Relaxed structures: Pnma PtSi(011) on C2/m NbSb2(20-1)

4 cells of PtSi(011) on 6 of NbSb2(20-1), with [1-11] along [1-32]; the film is strained by +2.5% and +0.4% in the plane and −1.1% along its normal. The learned potential PET-MAD placed the film on the substrate, for up to three pairs of terminations. DFT then relaxed up to 6 Å on each side of the interface, with the rest of the substrate held and the rest of the film rigid, and the same atoms of each slab alone.

The interface (36 Nb, 64 Pt, 72 Sb and 64 Si atoms), relaxed in r2SCAN+rVV10:
236
Lattice="-5.4868 7.3045 0 -16.4603 -7.3045 0 0 0 40.32" pbc="T T F"
Sb -20.123 -0.784 7.231
Sb -16.465 -0.784 7.231
Sb -12.808 -0.784 7.231
Sb -9.15 -0.784 7.231
Sb -5.492 -0.784 7.231
Sb -1.834 -0.784 7.231
Sb -16.465 -4.891 7.481
Sb -12.807 -4.891 7.481
Sb -14.636 2.414 7.481
Sb -10.978 2.414 7.481
Sb -7.32 2.414 7.481
Sb -3.662 2.414 7.481
Nb -18.297 -2.781 8.301
Nb -14.639 -2.781 8.301
Nb -10.981 -2.781 8.301
Nb -7.323 -2.781 8.301
Nb -9.152 4.524 8.301
Nb -5.494 4.524 8.301
Nb -16.465 -7.18 9.399
Nb -18.294 0.125 9.399
Nb -14.636 0.125 9.399
Nb -10.978 0.125 9.399
Nb -7.32 0.125 9.399
Nb -3.662 0.125 9.399
Sb -14.638 -5.094 9.946
Sb -16.466 2.211 9.946
Sb -12.809 2.211 9.946
Sb -9.151 2.211 9.946
Sb -5.493 2.211 9.946
Sb -1.835 2.211 9.946
Sb -20.122 -1.945 10.331
Sb -16.464 -1.945 10.331
Sb -12.806 -1.945 10.331
Sb -9.149 -1.945 10.331
Sb -5.491 -1.945 10.331
Sb -7.32 5.359 10.331
Sb -18.289 -0.048 12.306
Sb -14.631 -0.048 12.306
Sb -10.973 -0.048 12.306
Sb -7.316 -0.048 12.306
Sb -3.658 -0.048 12.306
Sb -5.487 7.257 12.306
Sb -18.289 -4.207 12.627
Sb -14.631 -4.207 12.627
Sb -10.973 -4.207 12.627
Sb -12.802 3.098 12.627
Sb -9.145 3.098 12.627
Sb -5.487 3.098 12.627
Nb -20.118 -2.124 13.261
Nb -16.46 -2.124 13.261
Nb -12.802 -2.124 13.261
Nb -9.145 -2.124 13.261
Nb -5.487 -2.124 13.261
Nb -7.316 5.181 13.261
Nb -20.118 0.809 14.415
Nb -16.46 0.809 14.415
Nb -12.802 0.809 14.415
Nb -9.145 0.809 14.415
Nb -5.487 0.809 14.415
Nb -1.829 0.809 14.415
Sb -16.46 -4.412 15.049
Sb -12.802 -4.412 15.049
Sb -14.631 2.892 15.049
Sb -10.973 2.892 15.049
Sb -7.316 2.892 15.049
Sb -3.658 2.892 15.049
Sb -18.289 -1.267 15.37
Sb -14.631 -1.267 15.37
Sb -10.973 -1.267 15.37
Sb -7.316 -1.267 15.37
Sb -3.658 -1.267 15.37
Sb -5.487 6.038 15.37
Sb -5.458 0.565 17.343
Sb -1.792 0.624 17.321
Sb -20.133 0.631 17.372
Sb -12.804 0.642 17.392
Sb -9.116 0.583 17.397
Sb -16.517 0.661 17.406
Sb -16.492 -3.474 17.698
Sb -12.819 -3.5 17.737
Sb -9.127 -3.544 17.745
Sb -3.68 3.729 17.736
Sb -10.872 3.702 17.781
Sb -7.267 3.655 17.812
Nb -11.01 -1.463 18.337
Nb -7.272 -1.534 18.315
Nb -3.552 -1.516 18.283
Nb -14.692 -1.385 18.342
Nb -5.452 5.813 18.328
Nb -18.343 -1.429 18.396
Nb -16.479 -5.747 19.42
Nb -3.665 1.395 19.403
Nb -12.869 -5.698 19.539
Nb -10.932 1.415 19.512
Nb -14.638 1.557 19.474
Nb -7.271 1.329 19.565
Sb -18.432 -3.776 20.196
Sb -14.737 -3.603 20.162
Sb -5.378 -0.724 20.221
Sb -10.955 -3.7 20.322
Sb -1.72 -0.51 20.251
Sb -5.489 3.44 20.345
Sb -9.15 -0.715 20.354
Sb -12.875 -0.509 20.434
Sb -20.163 -0.421 20.421
Sb -12.679 3.487 20.354
Sb -8.994 3.497 20.441
Sb -16.544 -0.452 20.475
Si -14.56 2.012 22.105
Si -12.774 -5.097 22.171
Si -11.123 0.807 22.179
Si -7.648 0.726 22.259
Si -15.807 -3.33 22.507
Si -19.467 -3.111 22.477
Si -6.441 5.923 22.505
Si -4.6 -1.21 22.58
Pt -20.482 -1.013 23.111
Pt -9.444 -0.867 23.111
Pt -12.358 2.748 23.129
Pt -8.331 4.514 23.12
Pt -10.871 -3.668 23.163
Pt -16.357 0.726 23.192
Pt -5.419 3.818 23.187
Pt -17.66 -4.672 23.275
Pt -13.562 -2.893 23.313
Pt -13.466 0.105 23.409
Pt -5.417 0.968 23.37
Pt -14.9 -5.43 23.538
Pt -17.611 -1.816 23.491
Pt -2.702 0.078 23.529
Pt -6.737 -1.597 23.589
Pt -9.439 1.951 23.585
Si -8.643 -3.097 23.993
Si -11.664 -1.438 23.984
Si -16.791 -6.798 24.149
Si -18.608 0.337 24.123
Si -3.538 2.294 24.126
Si -15.281 -1.315 24.167
Si -7.169 2.492 24.199
Si -10.526 4.041 24.192
Si -16.384 1.949 25.235
Si -9.563 0.1 25.312
Si -12.804 1.75 25.258
Si -4.556 5.417 25.315
Si -8.221 5.574 25.329
Si -14.18 -3.783 25.383
Si -17.769 -3.527 25.375
Si -5.987 -0.075 25.418
Pt -6.396 4.087 26.136
Pt -16.037 -5.093 26.227
Pt -11.897 -3.331 26.151
Pt -18.739 -1.451 26.203
Pt -7.824 -1.42 26.239
Pt -14.619 0.418 26.166
Pt -3.696 0.363 26.246
Pt -10.556 2.182 26.219
Pt -9.07 -3.98 26.297
Pt -11.797 -0.438 26.293
Pt -15.882 -2.156 26.433
Pt -0.826 -0.355 26.407
Pt -18.659 1.398 26.372
Pt -7.688 1.513 26.417
Pt -3.575 3.272 26.372
Pt -10.472 5.064 26.421
Si -10.05 -1.918 27.223
Si -13.609 -1.748 27.236
Si -16.853 -0.055 27.232
Si -20.495 0.06 27.247
Si -8.661 3.588 27.246
Si -12.309 3.692 27.232
Si -1.811 1.739 27.252
Si -5.408 1.925 27.253
Si -12.378 -4.187 28.363
Si -16.015 -4.066 28.36
Si -19.236 -2.361 28.363
Si -4.148 -0.535 28.363
Si -7.785 -0.414 28.36
Si -11.006 1.291 28.363
Si -14.643 1.413 28.36
Si -6.413 5.065 28.36
Pt -14.225 -5.548 29.213
Pt -10.116 -3.794 29.223
Pt -16.974 -1.968 29.223
Pt -5.995 -1.896 29.213
Pt -12.853 -0.07 29.213
Pt -1.886 -0.142 29.223
Pt -8.744 1.685 29.223
Pt -4.623 3.582 29.213
Pt -18.24 -4.527 29.438
Pt -14.121 -2.68 29.438
Pt -20.98 -0.854 29.438
Pt -10.01 -0.874 29.438
Pt -16.869 0.952 29.438
Pt -5.891 0.972 29.438
Pt -12.749 2.798 29.438
Pt -8.638 4.604 29.438
Si -16.473 -6.072 30.284
Si -8.243 -2.42 30.284
Si -11.848 -2.215 30.286
Si -15.101 -0.594 30.284
Si -18.707 -0.388 30.286
Si -3.618 1.438 30.286
Si -6.871 3.058 30.284
Si -10.477 3.264 30.286
Si -10.676 -4.679 31.487
Si -14.278 -4.492 31.481
Si -17.534 -2.853 31.487
Si -2.446 -1.026 31.487
Si -6.048 -0.84 31.481
Si -9.304 0.8 31.487
Si -12.906 0.986 31.481
Si -4.676 4.638 31.481
Pt -15.247 -2.347 32.18
Pt -11.159 -0.602 32.182
Pt -18.017 1.225 32.182
Pt -7.017 1.305 32.18
Pt -13.875 3.131 32.18
Pt -2.928 3.051 32.182
Pt -9.787 4.877 32.182
Pt -5.645 6.783 32.18
Pt -16.553 -4.968 32.39
Pt -12.427 -3.13 32.4
Pt -19.286 -1.304 32.4
Pt -8.323 -1.316 32.39
Pt -15.181 0.511 32.39
Pt -4.197 0.522 32.4
Pt -11.056 2.348 32.4
Pt -6.951 4.163 32.39
Si -14.762 -6.47 33.165
Si -6.532 -2.817 33.165
Si -10.153 -2.72 33.188
Si -13.39 -0.991 33.165
Si -17.011 -0.894 33.188
Si -1.923 0.933 33.188
Si -5.16 2.661 33.165
Si -8.781 2.759 33.188

The strained slab of Pnma PtSi(011) alone (64 Pt and 64 Si atoms), relaxed in r2SCAN+rVV10:
128
Lattice="-5.4868 7.3045 0 -16.4603 -7.3045 0 0 0 24" pbc="T T F"
Si -12.642 -4.903 6.529
Si -15.87 -3.25 6.501
Si -19.5 -3.076 6.529
Si -4.412 -1.25 6.529
Si -7.64 0.402 6.502
Si -11.27 0.576 6.529
Si -14.498 2.228 6.501
Si -6.268 5.881 6.502
Pt -17.697 -4.595 7.453
Pt -13.608 -2.809 7.457
Pt -20.466 -0.982 7.457
Pt -9.467 -0.943 7.453
Pt -5.378 0.844 7.457
Pt -16.326 0.884 7.453
Pt -12.236 2.67 7.457
Pt -8.095 4.536 7.453
Pt -14.91 -5.319 7.642
Pt -10.833 -3.571 7.632
Pt -17.691 -1.745 7.632
Pt -6.68 -1.666 7.642
Pt -2.602 0.081 7.632
Pt -13.539 0.16 7.642
Pt -9.461 1.907 7.632
Pt -5.308 3.812 7.642
Si -16.763 -6.743 8.264
Si -8.533 -3.091 8.264
Si -11.763 -1.41 8.261
Si -15.391 -1.264 8.264
Si -18.621 0.416 8.261
Si -3.533 2.242 8.261
Si -7.161 2.388 8.264
Si -10.391 4.068 8.261
Si -14.239 -3.734 9.522
Si -17.823 -3.474 9.514
Si -6.009 -0.082 9.522
Si -9.593 0.179 9.514
Si -12.867 1.744 9.522
Si -16.452 2.005 9.514
Si -4.637 5.397 9.522
Si -8.222 5.657 9.514
Pt -16.08 -5.028 10.385
Pt -11.979 -3.261 10.383
Pt -18.837 -1.435 10.383
Pt -7.85 -1.375 10.385
Pt -3.748 0.391 10.383
Pt -14.709 0.451 10.385
Pt -10.607 2.217 10.383
Pt -6.479 4.103 10.385
Pt -13.236 -5.87 10.55
Pt -9.108 -3.937 10.56
Pt -5.006 -2.218 10.55
Pt -15.967 -2.111 10.56
Pt -11.865 -0.392 10.55
Pt -0.878 -0.284 10.56
Pt -7.737 1.542 10.56
Pt -3.635 3.26 10.55
Si -10.085 -1.866 11.419
Si -13.704 -1.72 11.415
Si -16.943 -0.04 11.419
Si -20.562 0.107 11.415
Si -1.855 1.786 11.419
Si -5.474 1.933 11.415
Si -8.713 3.612 11.419
Si -12.332 3.759 11.415
Si -12.444 -4.142 12.54
Si -16.08 -4.02 12.537
Si -19.302 -2.316 12.54
Si -4.213 -0.49 12.54
Si -7.85 -0.368 12.537
Si -11.072 1.336 12.54
Si -14.709 1.458 12.537
Si -6.479 5.11 12.537
Pt -14.291 -5.503 13.39
Pt -10.182 -3.748 13.399
Pt -17.04 -1.922 13.399
Pt -6.061 -1.851 13.39
Pt -1.952 -0.096 13.399
Pt -12.919 -0.025 13.39
Pt -8.81 1.73 13.399
Pt -4.689 3.628 13.39
Pt -18.306 -4.481 13.615
Pt -14.187 -2.635 13.615
Pt -21.046 -0.809 13.615
Pt -10.076 -0.829 13.615
Pt -16.934 0.997 13.615
Pt -5.957 1.018 13.615
Pt -12.815 2.844 13.615
Pt -8.704 4.649 13.615
Si -16.539 -6.027 14.461
Si -8.309 -2.375 14.461
Si -11.914 -2.169 14.463
Si -15.167 -0.549 14.461
Si -18.773 -0.343 14.463
Si -3.684 1.483 14.463
Si -6.937 3.104 14.461
Si -10.542 3.309 14.463
Si -10.742 -4.633 15.664
Si -14.344 -4.447 15.658
Si -17.6 -2.807 15.664
Si -2.511 -0.981 15.664
Si -6.114 -0.795 15.658
Si -9.37 0.845 15.664
Si -12.972 1.031 15.658
Si -4.742 4.684 15.658
Pt -15.312 -2.302 16.357
Pt -11.224 -0.556 16.358
Pt -18.083 1.27 16.358
Pt -7.082 1.35 16.357
Pt -2.994 3.096 16.358
Pt -13.941 3.176 16.357
Pt -9.853 4.922 16.358
Pt -5.711 6.829 16.357
Pt -16.619 -4.923 16.567
Pt -12.493 -3.085 16.576
Pt -19.352 -1.259 16.576
Pt -8.389 -1.27 16.567
Pt -15.247 0.556 16.567
Pt -4.263 0.567 16.576
Pt -11.122 2.394 16.576
Pt -7.017 4.208 16.567
Si -14.828 -6.424 17.342
Si -6.598 -2.772 17.342
Si -13.456 -0.946 17.342
Si -5.226 2.707 17.342
Si -10.219 -2.674 17.364
Si -17.077 -0.848 17.364
Si -1.988 0.978 17.364
Si -8.847 2.804 17.364
